Relaxed surfaces of Sc6As5Se (C2/m)

Miller indices refer to the conventional cell with roughly a = 6.7 Å, b = 11.6 Å, c = 6.7 Å, beta = 109.5°. A slab's termination, or an adsorbate's site, needn't be the most stable one. Unless it was free, the lattice is the bulk crystal's, which may come from another functional.

A (10-1) slab (15 As, 18 Sc and 3 Se atoms), relaxed in RPBE:
36
Lattice="7.8274 0 0 0 11.7388 0 0 0 20.5348" pbc="T T F"
As 5.866 1.937 7.398
As 1.961 1.965 7.393
Se 1.956 5.869 7.394
As 5.87 5.869 7.365
As 1.961 9.774 7.393
As 5.866 9.802 7.398
Sc 0.011 0 7.626
Sc 3.901 0 7.599
Sc 3.956 3.866 7.634
Sc 7.784 3.87 7.631
Sc 3.956 7.873 7.634
Sc 7.784 7.869 7.631
Sc 5.862 5.869 10.226
As 0 0 10.267
Se 3.914 0 10.267
Sc 1.921 1.987 10.257
Sc 5.907 1.987 10.278
As 0 3.939 10.267
As 3.914 3.91 10.267
Sc 1.966 5.869 10.308
As 0 7.8 10.267
As 3.914 7.829 10.267
Sc 1.921 9.752 10.257
Sc 5.907 9.752 10.278
Sc 3.926 0 12.936
Sc 7.817 0 12.908
Sc 0.044 3.87 12.904
Sc 3.871 3.866 12.9
Sc 0.044 7.869 12.904
Sc 3.871 7.873 12.9
As 1.961 1.937 13.137
As 5.866 1.965 13.142
Se 5.872 5.869 13.141
As 1.961 9.802 13.137
As 5.866 9.774 13.142
As 1.957 5.869 13.17

A (10-1) slab with N added as an adsorbate (15 As, 1 N, 18 Sc and 3 Se atoms), relaxed in RPBE with the first 24 atoms held:
37
Lattice="7.8274 0 0 0 11.7388 0 0 0 20.5348" pbc="T T F"
As 5.866 1.937 6.148
As 1.961 1.965 6.143
Se 1.956 5.869 6.144
As 5.87 5.869 6.115
As 1.961 9.774 6.143
As 5.866 9.802 6.148
Sc 3.901 0 6.349
Sc 0.011 0 6.376
Sc 3.956 3.866 6.384
Sc 7.784 3.87 6.381
Sc 3.956 7.873 6.384
Sc 7.784 7.869 6.381
As 0 0 9.017
Se 3.914 0 9.017
Sc 1.921 1.987 9.007
Sc 5.907 1.987 9.028
As 0 3.939 9.017
As 3.914 3.91 9.017
Sc 5.862 5.869 8.976
As 0 7.8 9.017
As 3.914 7.829 9.017
Sc 1.921 9.752 9.007
Sc 5.907 9.752 9.028
Sc 1.966 5.869 9.058
Sc 3.923 3.704 11.646
Sc 3.922 8.035 11.646
Sc 0.005 0 11.669
Sc 3.924 0 11.706
Se 5.614 5.869 11.712
Sc 0.054 4.087 11.787
Sc 0.053 7.652 11.786
As 1.936 1.931 11.877
As 5.902 1.939 11.897
As 1.936 9.808 11.877
As 5.902 9.8 11.897
As 2.284 5.869 11.977
N 0.506 5.87 12.657

A (131) slab with N added as an adsorbate (15 As, 1 N, 18 Sc and 3 Se atoms), relaxed in RPBE with the first 24 atoms held:
37
Lattice="8.7493 0 0 3.4974 10.5056 0 0 0 20.5341" pbc="T T F"
As 3.505 1.75 6.149
As 6.994 3.504 6.145
As 1.765 5.256 6.124
Se 5.251 7.005 6.141
As 8.732 8.762 6.143
As 12.241 10.503 6.147
Sc 6.131 0.88 6.351
Sc 9.615 2.627 6.371
Sc 4.361 4.32 6.386
Sc 7.933 6.105 6.381
Sc 11.312 7.905 6.384
Sc 6.139 9.689 6.388
Se 6.124 0.877 9.017
Sc 3.451 1.77 9.028
As 9.606 2.633 9.017
Sc 7.011 3.548 9.012
As 4.371 4.379 9.018
Sc 1.753 5.254 8.983
As 7.873 6.13 9.017
As 2.626 7.881 9.016
Sc 8.735 8.712 9.022
As 6.14 9.626 9.017
Sc 3.546 10.49 9.007
Sc 5.244 7.006 9.051
Sc 0.872 2.513 11.646
Sc 6.167 1.054 11.682
Sc 4.489 4.353 11.651
Sc 5.946 9.622 11.668
As 3.509 1.732 11.834
Se 1.866 5.032 11.763
Sc 7.97 6.296 11.792
Sc 11.191 7.845 11.782
As 7.083 3.569 11.901
As 5.219 6.991 11.901
As 8.592 9.075 11.917
As 12.159 10.492 11.901
N 9.374 7.504 12.647

A (131) slab (15 As, 18 Sc and 3 Se atoms), relaxed in RPBE with the first 24 atoms held:
36
Lattice="8.7493 0 0 3.4974 10.5056 0 0 0 20.5341" pbc="T T F"
As 3.505 1.75 6.149
As 6.994 3.504 6.145
As 1.765 5.256 6.124
Se 5.251 7.005 6.141
As 8.732 8.762 6.143
As 12.241 10.503 6.147
Sc 6.131 0.88 6.351
Sc 9.615 2.627 6.371
Sc 4.361 4.32 6.386
Sc 7.933 6.105 6.381
Sc 11.312 7.905 6.384
Sc 6.139 9.689 6.388
Se 6.124 0.877 9.017
Sc 3.451 1.77 9.028
As 9.606 2.633 9.017
Sc 7.011 3.548 9.012
As 4.371 4.379 9.018
Sc 1.753 5.254 8.983
As 7.873 6.13 9.017
As 2.626 7.881 9.016
Sc 8.735 8.712 9.022
As 6.14 9.626 9.017
Sc 3.546 10.49 9.007
Sc 5.244 7.006 9.051
Sc 0.859 2.573 11.648
Sc 6.12 0.875 11.685
Sc 4.435 4.356 11.652
Sc 7.814 6.155 11.655
Sc 11.388 7.94 11.65
Sc 6.133 9.633 11.665
As 8.745 0.006 11.884
As 3.507 1.759 11.891
As 7.016 3.5 11.893
Se 10.497 5.257 11.896
As 5.233 7.005 11.914
As 8.754 8.758 11.89

A (10-1) slab with H added as an adsorbate (15 As, 1 H, 18 Sc and 3 Se atoms), relaxed in RPBE with the first 24 atoms held:
37
Lattice="7.8274 0 0 0 11.7388 0 0 0 20.5348" pbc="T T F"
As 5.866 1.937 6.148
As 1.961 1.965 6.143
Se 1.956 5.869 6.144
As 5.87 5.869 6.115
As 1.961 9.774 6.143
As 5.866 9.802 6.148
Sc 3.901 0 6.349
Sc 0.011 0 6.376
Sc 3.956 3.866 6.384
Sc 7.784 3.87 6.381
Sc 3.956 7.873 6.384
Sc 7.784 7.869 6.381
As 0 0 9.017
Se 3.914 0 9.017
Sc 1.921 1.987 9.007
Sc 5.907 1.987 9.028
As 0 3.939 9.017
As 3.914 3.91 9.017
Sc 5.862 5.869 8.976
As 0 7.8 9.017
As 3.914 7.829 9.017
Sc 1.921 9.752 9.007
Sc 5.907 9.752 9.028
Sc 1.966 5.869 9.058
Sc 3.79 3.938 11.648
Sc 0.027 7.878 11.647
Sc 3.89 7.881 11.643
Sc 0.024 11.715 11.639
Sc 0.127 3.94 11.652
Sc 3.892 11.71 11.665
As 1.963 1.941 11.906
As 5.867 2.11 11.884
As 1.958 5.921 11.948
Se 5.873 5.874 11.9
As 1.961 9.805 11.885
As 5.867 9.78 11.902
H 5.845 0.733 12.739

A (10-1) slab with H added as an adsorbate (15 As, 1 H, 18 Sc and 3 Se atoms), relaxed in RPBE with the first 24 atoms held:
37
Lattice="7.8274 0 0 0 11.7388 0 0 0 20.5348" pbc="T T F"
As 5.866 1.937 6.148
As 1.961 1.965 6.143
Se 1.956 5.869 6.144
As 5.87 5.869 6.115
As 1.961 9.774 6.143
As 5.866 9.802 6.148
Sc 3.901 0 6.349
Sc 0.011 0 6.376
Sc 3.956 3.866 6.384
Sc 7.784 3.87 6.381
Sc 3.956 7.873 6.384
Sc 7.784 7.869 6.381
As 0 0 9.017
Se 3.914 0 9.017
Sc 1.921 1.987 9.007
Sc 5.907 1.987 9.028
As 0 3.939 9.017
As 3.914 3.91 9.017
Sc 5.862 5.869 8.976
As 0 7.8 9.017
As 3.914 7.829 9.017
Sc 1.921 9.752 9.007
Sc 5.907 9.752 9.028
Sc 1.966 5.869 9.058
Sc 3.877 3.855 11.666
Sc 0.052 7.856 11.666
Sc 3.882 7.863 11.654
Sc 3.929 11.728 11.693
Sc 7.822 11.737 11.667
As 5.841 1.926 11.842
Se 5.846 5.895 11.839
As 1.99 1.904 11.85
Sc 0.035 3.874 11.922
As 1.992 5.892 11.871
As 1.961 9.793 11.87
As 5.878 9.766 11.872
H 7.719 3.983 13.754

A (10-1) slab with OH added as an adsorbate (15 As, 1 H, 1 O, 18 Sc and 3 Se atoms), relaxed in RPBE with the first 24 atoms held:
38
Lattice="7.8274 0 0 0 11.7388 0 0 0 20.5348" pbc="T T F"
As 5.866 1.937 6.148
As 1.961 1.965 6.143
Se 1.956 5.869 6.144
As 5.87 5.869 6.115
As 1.961 9.774 6.143
As 5.866 9.802 6.148
Sc 3.901 0 6.349
Sc 0.011 0 6.376
Sc 3.956 3.866 6.384
Sc 7.784 3.87 6.381
Sc 3.956 7.873 6.384
Sc 7.784 7.869 6.381
As 0 0 9.017
Se 3.914 0 9.017
Sc 1.921 1.987 9.007
Sc 5.907 1.987 9.028
As 0 3.939 9.017
As 3.914 3.91 9.017
Sc 5.862 5.869 8.976
As 0 7.8 9.017
As 3.914 7.829 9.017
Sc 1.921 9.752 9.007
Sc 5.907 9.752 9.028
Sc 1.966 5.869 9.058
Sc 7.816 0 11.664
Sc 0.042 3.872 11.665
Sc 3.872 3.864 11.656
Sc 0.042 7.867 11.665
Sc 3.872 7.876 11.656
As 1.938 1.964 11.85
As 5.894 1.996 11.849
As 5.894 9.743 11.85
As 1.937 9.775 11.849
As 1.962 5.87 11.902
Se 5.866 5.87 11.884
Sc 3.926 0.001 12.329
O 3.908 0.003 14.198
H 3.464 0.046 15.052

A (10-1) slab (15 As, 18 Sc and 3 Se atoms), relaxed in RPBE with the first 24 atoms held:
36
Lattice="7.8274 0 0 0 11.7388 0 0 0 20.5348" pbc="T T F"
As 5.866 1.937 6.148
As 1.961 1.965 6.143
Se 1.956 5.869 6.144
As 5.87 5.869 6.115
As 1.961 9.774 6.143
As 5.866 9.802 6.148
Sc 3.901 0 6.349
Sc 0.011 0 6.376
Sc 3.956 3.866 6.384
Sc 7.784 3.87 6.381
Sc 3.956 7.873 6.384
Sc 7.784 7.869 6.381
As 0 0 9.017
Se 3.914 0 9.017
Sc 1.921 1.987 9.007
Sc 5.907 1.987 9.028
As 0 3.939 9.017
As 3.914 3.91 9.017
Sc 5.862 5.869 8.976
As 0 7.8 9.017
As 3.914 7.829 9.017
Sc 1.921 9.752 9.007
Sc 5.907 9.752 9.028
Sc 1.966 5.869 9.058
Sc 3.925 0 11.686
Sc 7.814 0 11.658
Sc 0.042 3.87 11.654
Sc 3.869 3.866 11.65
Sc 0.042 7.869 11.654
Sc 3.869 7.872 11.65
As 1.959 1.936 11.885
As 5.864 1.965 11.89
As 1.955 5.869 11.918
Se 5.87 5.869 11.892
As 1.959 9.802 11.885
As 5.864 9.773 11.89

A (131) slab with H added as an adsorbate (15 As, 1 H, 18 Sc and 3 Se atoms), relaxed in RPBE with the first 24 atoms held:
37
Lattice="8.7493 0 0 3.4974 10.5056 0 0 0 20.5341" pbc="T T F"
As 3.505 1.75 6.149
As 6.994 3.504 6.145
As 1.765 5.256 6.124
Se 5.251 7.005 6.141
As 8.732 8.762 6.143
As 12.241 10.503 6.147
Sc 6.131 0.88 6.351
Sc 9.615 2.627 6.371
Sc 4.361 4.32 6.386
Sc 7.933 6.105 6.381
Sc 11.312 7.905 6.384
Sc 6.139 9.689 6.388
Se 6.124 0.877 9.017
Sc 3.451 1.77 9.028
As 9.606 2.633 9.017
Sc 7.011 3.548 9.012
As 4.371 4.379 9.018
Sc 1.753 5.254 8.983
As 7.873 6.13 9.017
As 2.626 7.881 9.016
Sc 8.735 8.712 9.022
As 6.14 9.626 9.017
Sc 3.546 10.49 9.007
Sc 5.244 7.006 9.051
Sc 6.111 0.878 11.691
Sc 9.599 2.574 11.658
Sc 4.424 4.358 11.66
Sc 11.372 7.941 11.662
Sc 6.121 9.633 11.674
As 6.994 3.463 11.847
Se 1.783 5.239 11.837
As 8.754 8.796 11.845
As 8.739 0.007 11.874
As 3.493 1.758 11.873
Sc 7.822 6.15 11.927
As 5.188 7.02 11.872
H 8.004 6.074 13.756

A (131) slab with H added as an adsorbate (15 As, 1 H, 18 Sc and 3 Se atoms), relaxed in RPBE with the first 24 atoms held:
37
Lattice="8.7493 0 0 3.4974 10.5056 0 0 0 20.5341" pbc="T T F"
As 3.505 1.75 6.149
As 6.994 3.504 6.145
As 1.765 5.256 6.124
Se 5.251 7.005 6.141
As 8.732 8.762 6.143
As 12.241 10.503 6.147
Sc 6.131 0.88 6.351
Sc 9.615 2.627 6.371
Sc 4.361 4.32 6.386
Sc 7.933 6.105 6.381
Sc 11.312 7.905 6.384
Sc 6.139 9.689 6.388
Se 6.124 0.877 9.017
Sc 3.451 1.77 9.028
As 9.606 2.633 9.017
Sc 7.011 3.548 9.012
As 4.371 4.379 9.018
Sc 1.753 5.254 8.983
As 7.873 6.13 9.017
As 2.626 7.881 9.016
Sc 8.735 8.712 9.022
As 6.14 9.626 9.017
Sc 3.546 10.49 9.007
Sc 5.244 7.006 9.051
Sc 9.503 2.62 11.647
Sc 4.419 4.404 11.631
Sc 7.814 6.163 11.649
Sc 11.378 7.943 11.644
Sc 6.164 0.843 11.664
Sc 6.111 9.533 11.661
As 8.747 0.004 11.901
As 3.374 1.695 11.887
As 6.977 3.512 11.904
Se 10.48 5.259 11.916
As 5.214 6.983 11.935
As 8.75 8.755 11.908
H 4.615 2.292 12.743

A (131) slab with OH added as an adsorbate (15 As, 1 H, 1 O, 18 Sc and 3 Se atoms), relaxed in RPBE with the first 24 atoms held:
38
Lattice="8.7493 0 0 3.4974 10.5056 0 0 0 20.5341" pbc="T T F"
As 3.505 1.75 6.149
As 6.994 3.504 6.145
As 1.765 5.256 6.124
Se 5.251 7.005 6.141
As 8.732 8.762 6.143
As 12.241 10.503 6.147
Sc 6.131 0.88 6.351
Sc 9.615 2.627 6.371
Sc 4.361 4.32 6.386
Sc 7.933 6.105 6.381
Sc 11.312 7.905 6.384
Sc 6.139 9.689 6.388
Se 6.124 0.877 9.017
Sc 3.451 1.77 9.028
As 9.606 2.633 9.017
Sc 7.011 3.548 9.012
As 4.371 4.379 9.018
Sc 1.753 5.254 8.983
As 7.873 6.13 9.017
As 2.626 7.881 9.016
Sc 8.735 8.712 9.022
As 6.14 9.626 9.017
Sc 3.546 10.49 9.007
Sc 5.244 7.006 9.051
Sc 9.6 2.571 11.657
Sc 4.428 4.358 11.655
Sc 7.811 6.155 11.665
Sc 11.387 7.94 11.654
Sc 6.128 9.632 11.671
As 3.521 10.497 11.845
As 3.463 1.772 11.853
As 7.021 3.539 11.852
Se 10.498 5.257 11.883
As 5.225 7.004 11.898
As 8.738 8.718 11.854
Sc 6.108 0.878 12.326
O 6.094 0.881 14.198
H 5.623 0.721 15.023
